Relaxed structures from a DFT study of these cases:
- Au (Fm-3m)
- pseudomorphic Au on Ta(100)

They can include metastable forms and reference structures, such as a clean host or a free molecule. Learned potentials proposed many of the starting structures, and made any amorphous part.

Whole layers (AuTa10), relaxed in r2SCAN+rVV10 with the first 2 atoms held:
11
Lattice="3.2942 0 0 0 3.2942 0 0 0 36.8" pbc="T T F"
Ta 0 0 2
Ta 1.647 1.647 3.647
Ta 0 0 5.258
Ta 1.647 1.647 6.946
Ta 0 0 8.588
Ta 1.647 1.647 10.228
Ta 0 0 11.879
Ta 1.647 1.647 13.566
Ta 0 0 15.18
Ta 1.647 1.647 16.76
Au 0 0 18.339

Whole layers (AuTa10), relaxed in PBEsol with the first 2 atoms held:
11
Lattice="3.2815 0 0 0 3.2815 0 0 0 36.6579" pbc="T T F"
Ta 0 0 1.992
Ta 1.641 1.641 3.633
Ta 0 0 5.237
Ta 1.641 1.641 6.918
Ta 0 0 8.549
Ta 1.641 1.641 10.185
Ta 0 0 11.826
Ta 1.641 1.641 13.504
Ta 0 0 15.11
Ta 1.641 1.641 16.696
Au 0 0 18.263

Whole layers (AuTa10), relaxed in rev-vdW-DF2 with the first 2 atoms held:
11
Lattice="3.3005 0 0 0 3.3005 0 0 0 36.8703" pbc="T T F"
Ta 0 0 2.004
Ta 1.65 1.65 3.654
Ta 0 0 5.269
Ta 1.65 1.65 6.959
Ta 0 0 8.599
Ta 1.65 1.65 10.245
Ta 0 0 11.894
Ta 1.65 1.65 13.583
Ta 0 0 15.201
Ta 1.65 1.65 16.782
Au 0 0 18.391

Whole layers (AuTa10), relaxed in RPBE with the first 2 atoms held:
11
Lattice="3.3392 0 0 0 3.3392 0 0 0 37.3027" pbc="T T F"
Ta 0 0 2.027
Ta 1.67 1.67 3.697
Ta 0 0 5.332
Ta 1.67 1.67 7.04
Ta 0 0 8.702
Ta 1.67 1.67 10.367
Ta 0 0 12.038
Ta 1.67 1.67 13.746
Ta 0 0 15.385
Ta 1.67 1.67 16.976
Au 0 0 18.619

Whole layers (Au2Ta10), relaxed in r2SCAN+rVV10 with the first 2 atoms held:
12
Lattice="3.2942 0 0 0 3.2942 0 0 0 36.8" pbc="T T F"
Ta 0 0 2
Ta 1.647 1.647 3.647
Ta 0 0 5.257
Ta 1.647 1.647 6.945
Ta 0 0 8.591
Ta 1.647 1.647 10.229
Ta 0 0 11.875
Ta 1.647 1.647 13.569
Ta 0 0 15.184
Ta 1.647 1.647 16.75
Au 0 0 18.316
Au 1.647 1.647 19.845

Whole layers (Au2Ta10), relaxed in PBEsol with the first 2 atoms held:
12
Lattice="3.2815 0 0 0 3.2815 0 0 0 36.6579" pbc="T T F"
Ta 0 0 1.992
Ta 1.641 1.641 3.633
Ta 0 0 5.235
Ta 1.641 1.641 6.915
Ta 0 0 8.55
Ta 1.64 1.64 10.183
Ta 3.281 3.281 11.82
Ta 1.64 1.64 13.504
Ta 3.281 3.281 15.11
Ta 1.64 1.64 16.681
Au 3.281 3.281 18.24
Au 1.64 1.64 19.749

Whole layers (Au2Ta10), relaxed in rev-vdW-DF2 with the first 2 atoms held:
12
Lattice="3.3005 0 0 0 3.3005 0 0 0 36.8703" pbc="T T F"
Ta 0 0 2.004
Ta 1.65 1.65 3.654
Ta 0 0 5.268
Ta 1.65 1.65 6.958
Ta 0 0 8.603
Ta 1.65 1.65 10.247
Ta 0 0 11.893
Ta 1.65 1.65 13.589
Ta 0 0 15.206
Ta 1.65 1.65 16.776
Au 0 0 18.366
Au 1.65 1.65 19.938

Whole layers (Au2Ta10), relaxed in RPBE with the first 2 atoms held:
12
Lattice="3.3392 0 0 0 3.3392 0 0 0 37.3027" pbc="T T F"
Ta 0 0 2.027
Ta 1.67 1.67 3.697
Ta 0 0 5.33
Ta 1.67 1.67 7.038
Ta 0 0 8.704
Ta 1.67 1.67 10.368
Ta 0 0 12.035
Ta 1.67 1.67 13.751
Ta 0 0 15.391
Ta 1.67 1.67 16.969
Au 0 0 18.582
Au 1.67 1.67 20.183

Whole layers (Au3Ta10), relaxed in r2SCAN+rVV10 with the first 2 atoms held:
13
Lattice="3.2942 0 0 0 3.2942 0 0 0 36.8" pbc="T T F"
Ta 0 0 2
Ta 1.647 1.647 3.647
Ta 0 0 5.257
Ta 1.647 1.647 6.947
Ta 0 0 8.591
Ta 1.647 1.647 10.227
Ta 0 0 11.876
Ta 1.647 1.647 13.559
Ta 0 0 15.174
Ta 1.647 1.647 16.768
Au 0 0 18.301
Au 1.647 1.647 19.924
Au 0 0 21.472

Whole layers (Au3Ta10), relaxed in PBEsol with the first 2 atoms held:
13
Lattice="3.2815 0 0 0 3.2815 0 0 0 36.6579" pbc="T T F"
Ta 0 0 1.992
Ta 1.641 1.641 3.633
Ta 0 0 5.237
Ta 1.641 1.641 6.919
Ta 0 0 8.554
Ta 1.641 1.641 10.185
Ta 0 0 11.825
Ta 1.641 1.641 13.503
Ta 0 0 15.108
Ta 1.641 1.641 16.7
Au 0 0 18.232
Au 1.641 1.641 19.846
Au 0 0 21.372

Whole layers (Au3Ta10), relaxed in rev-vdW-DF2 with the first 2 atoms held:
13
Lattice="3.3005 0 0 0 3.3005 0 0 0 36.8703" pbc="T T F"
Ta 0 0 2.004
Ta 1.65 1.65 3.654
Ta 3.3 3.3 5.268
Ta 1.649 1.649 6.958
Ta 3.298 3.298 8.602
Ta 1.647 1.647 10.242
Ta 3.297 3.297 11.889
Ta 1.646 1.646 13.575
Ta 3.295 3.295 15.19
Ta 1.645 1.645 16.784
Au 3.295 3.295 18.339
Au 1.645 1.645 19.989
Au 3.295 3.295 21.576

Whole layers (Au3Ta10), relaxed in RPBE with the first 2 atoms held:
13
Lattice="3.3392 0 0 0 3.3392 0 0 0 37.3027" pbc="T T F"
Ta 0 0 2.027
Ta 1.67 1.67 3.697
Ta 0 0 5.331
Ta 1.67 1.67 7.04
Ta 0 0 8.706
Ta 1.67 1.67 10.366
Ta 0 0 12.036
Ta 1.67 1.67 13.742
Ta 0 0 15.38
Ta 1.67 1.67 16.989
Au 0 0 18.564
Au 1.67 1.67 20.251
Au 0 0 21.877

Whole layers (AuTa10, net moment 1.8 μB), relaxed in r2SCAN+rVV10 with the first 2 atoms held:
11
Lattice="3.2942 0 0 0 3.2942 0 0 0 36.8" pbc="T T F"
Ta 0 0 2
Ta 1.647 1.647 3.647
Ta 0 0 5.256
Ta 1.647 1.647 6.951
Ta 0 0 8.583
Ta 1.647 1.647 10.218
Ta 0 0 11.906
Ta 1.647 1.647 13.513
Ta 0 0 15.068
Au 1.647 1.647 16.725
Ta 0 0 18.242

Whole layers (AuTa10), relaxed in PBEsol with the first 2 atoms held:
11
Lattice="3.2815 0 0 0 3.2815 0 0 0 36.6579" pbc="T T F"
Ta 0 0 1.992
Ta 1.641 1.641 3.633
Ta 0 0 5.233
Ta 1.641 1.641 6.923
Ta 0 0 8.545
Ta 1.641 1.641 10.174
Ta 0 0 11.86
Ta 1.641 1.641 13.44
Ta 0 0 15.006
Au 1.641 1.641 16.668
Ta 0 0 18.096

Whole layers (AuTa10), relaxed in rev-vdW-DF2 with the first 2 atoms held:
11
Lattice="3.3005 0 0 0 3.3005 0 0 0 36.8703" pbc="T T F"
Ta 0 0 2.004
Ta 1.65 1.65 3.654
Ta 0 0 5.266
Ta 1.65 1.65 6.964
Ta 0 0 8.597
Ta 1.65 1.65 10.235
Ta 0 0 11.929
Ta 1.65 1.65 13.522
Ta 0 0 15.095
Au 1.65 1.65 16.781
Ta 0 0 18.236

Whole layers (AuTa10, net moment 0.8 μB), relaxed in RPBE with the first 2 atoms held:
11
Lattice="3.3392 0 0 0 3.3392 0 0 0 37.3027" pbc="T T F"
Ta 0 0 2.027
Ta 1.67 1.67 3.697
Ta 0 0 5.329
Ta 1.67 1.67 7.043
Ta 0 0 8.697
Ta 1.67 1.67 10.357
Ta 0 0 12.068
Ta 1.67 1.67 13.687
Ta 0 0 15.271
Au 1.67 1.67 16.984
Ta 0 0 18.461
